Relaxed structures: I41/amd Sn(100) on Fm-3m Al(100)

5 cells of Sn(100) on 12 of Al(100), with [012] along [01-2]; the film is strained by +3.6% and −1.4% in the plane and −0.9% along its normal. The learned potential PET-MAD placed the film on the substrate, for up to three pairs of terminations. DFT then relaxed up to 6 Å on each side of the interface, with the rest of the substrate held and the rest of the film rigid, and the same atoms of each slab alone.

The interface (Al72Sn40), relaxed in r2SCAN+rVV10:
112
Lattice="2.8127 8.4381 0 -11.2508 0 0 0 0 34.56" pbc="T T F"
Al -9.847 1.403 6.666
Al -7.034 1.403 6.666
Al -4.221 1.403 6.666
Al -1.409 1.403 6.666
Al -7.034 4.216 6.666
Al -4.221 4.216 6.666
Al -1.409 4.216 6.666
Al 1.404 4.216 6.666
Al -7.034 7.028 6.666
Al -4.221 7.028 6.666
Al -1.409 7.028 6.666
Al 1.404 7.028 6.666
Al -8.441 2.811 8.696
Al -5.628 2.811 8.696
Al -2.815 2.811 8.696
Al -0.002 2.811 8.696
Al -8.441 5.624 8.696
Al -5.628 5.624 8.696
Al -2.815 5.624 8.696
Al -0.002 5.624 8.696
Al -5.628 8.436 8.696
Al -2.815 8.436 8.696
Al -0.002 8.436 8.696
Al 2.81 8.436 8.696
Al -9.845 1.406 10.71
Al -7.032 1.406 10.71
Al -4.219 1.406 10.71
Al -1.407 1.406 10.71
Al -7.032 4.219 10.71
Al -4.219 4.219 10.71
Al -1.407 4.219 10.71
Al 1.406 4.219 10.71
Al -7.032 7.032 10.71
Al -4.219 7.032 10.71
Al -1.407 7.032 10.71
Al 1.406 7.032 10.71
Al -8.436 0 12.701
Al -0.001 -0.001 12.693
Al -8.439 2.813 12.695
Al -5.627 2.817 12.697
Al -2.813 2.813 12.701
Al 0.001 2.81 12.696
Al -8.441 5.626 12.701
Al -5.626 5.627 12.694
Al -2.813 5.628 12.695
Al 0.003 5.63 12.702
Al -2.814 8.434 12.701
Al 0 8.436 12.695
Al -9.841 1.419 14.709
Al -7.032 1.402 14.705
Al -4.223 1.408 14.712
Al -1.41 1.392 14.692
Al -7.037 4.21 14.715
Al -4.218 4.237 14.691
Al -1.402 4.222 14.714
Al 1.407 4.225 14.706
Al -7.034 7.032 14.725
Al -4.219 7.018 14.7
Al -1.405 7.034 14.737
Al 1.407 7.045 14.705
Al -2.814 2.819 16.632
Al -11.235 0.025 16.688
Al -5.646 0.002 16.689
Al -2.823 0.015 16.719
Al -8.438 2.808 16.707
Al -5.61 2.817 16.656
Al -0.018 2.809 16.655
Al -8.443 5.637 16.674
Al -5.641 5.605 16.695
Al -2.802 5.621 16.719
Al 0.02 5.627 16.697
Al -5.624 8.425 16.66
Sn -4.029 3.901 19.039
Sn -4.408 7.034 18.997
Sn 1.601 7.108 19.004
Sn -1.583 1.795 19.051
Sn -6.839 2.046 19.148
Sn 1.219 3.701 19.108
Sn -9.689 0.632 19.177
Sn -7.162 5.102 19.204
Sn -4.352 0.173 19.262
Sn -1.278 5.584 19.269
Sn -10.154 0.127 22.127
Sn -7.345 1.81 22.145
Sn -1.112 2.228 22.084
Sn -4.495 3.511 22.084
Sn -9.534 3.918 22.127
Sn -6.695 5.623 22.138
Sn 1.182 6.897 22.085
Sn -3.975 7.277 22.081
Sn -3.821 0.571 22.183
Sn -1.786 5.165 22.186
Sn -4.581 0.089 25.055
Sn -9.445 0.576 25.06
Sn -1.768 1.777 25.055
Sn -6.633 2.264 25.06
Sn 1.044 3.464 25.055
Sn -3.82 3.951 25.06
Sn -7.394 5.152 25.055
Sn -1.007 5.639 25.06
Sn -4.581 6.84 25.055
Sn 1.806 7.327 25.06
Sn -10.118 0.145 27.933
Sn -3.956 0.51 27.935
Sn -7.305 1.832 27.933
Sn -1.143 2.197 27.935
Sn -4.492 3.52 27.933
Sn -9.582 3.885 27.935
Sn -1.68 5.207 27.933
Sn -6.769 5.573 27.935
Sn 1.133 6.895 27.933
Sn -3.956 7.26 27.935

The strained slab of I41/amd Sn(100) alone (Sn40), relaxed in r2SCAN+rVV10:
40
Lattice="2.8127 8.4381 0 -11.2508 0 0 0 0 22.4" pbc="T T F"
Sn -4.439 0.16 6.766
Sn -9.633 0.493 6.768
Sn -1.627 1.851 6.771
Sn -6.818 2.179 6.76
Sn -10.064 3.538 6.767
Sn -4.007 3.87 6.764
Sn -7.254 5.223 6.769
Sn -1.195 5.554 6.765
Sn -4.438 6.914 6.771
Sn 1.621 7.245 6.76
Sn -10.089 0.161 9.698
Sn -3.953 0.503 9.694
Sn -7.271 1.854 9.693
Sn -1.138 2.196 9.698
Sn -4.46 3.536 9.695
Sn -9.578 3.883 9.694
Sn -1.649 5.228 9.697
Sn -6.764 5.568 9.697
Sn 1.17 6.915 9.694
Sn -3.951 7.26 9.697
Sn -4.578 0.093 12.633
Sn -9.442 0.58 12.638
Sn -1.766 1.781 12.633
Sn -6.63 2.268 12.638
Sn 1.047 3.469 12.633
Sn -3.817 3.956 12.638
Sn -7.391 5.156 12.633
Sn -1.004 5.643 12.638
Sn -4.578 6.844 12.633
Sn 1.808 7.331 12.638
Sn -10.115 0.149 15.511
Sn -3.953 0.514 15.513
Sn -7.302 1.836 15.511
Sn -1.141 2.202 15.513
Sn -4.489 3.524 15.511
Sn -9.579 3.889 15.513
Sn -1.677 5.212 15.511
Sn -6.766 5.577 15.513
Sn 1.136 6.899 15.511
Sn -3.953 7.264 15.513
